Relaxed structures from a DFT study of gaseous SiH2(SH); name: dihydrido(sulfanyl)silicon

They can include metastable forms and fragments. An ion may have rearranged or come apart. Learned potentials proposed many of the starting structures.

The neutral form of SiH2(SH) (3 H, 1 S and 1 Si atoms, doublet), relaxed in ωB97X-D3(BJ):
5
pbc="F F F"
Si -0.391 0.004 0.64
H 0.445 0.296 1.832
H -1.064 1.24 0.155
S 0.957 -0.757 -0.819
H 0.054 -0.783 -1.808

The cation of SiH2(SH) (3 H, 1 S and 1 Si atoms, charge +1, singlet), relaxed in ωB97X-D3(BJ):
5
pbc="F F F"
Si -0.067 0.16 0.576
H 0.47 -0.072 1.919
H -1.186 1.076 0.33
S 0.795 -0.851 -0.944
H -0.012 -0.313 -1.881

The anion of SiH2(SH) (3 H, 1 S and 1 Si atoms, charge -1, singlet), relaxed in ωB97X-D3(BJ):
5
pbc="F F F"
Si 0.641 0.137 -0.603
H 1.575 -0.753 0.226
H 1.038 1.415 0.145
S -1.218 -0.279 0.631
H -2.037 -0.52 -0.399
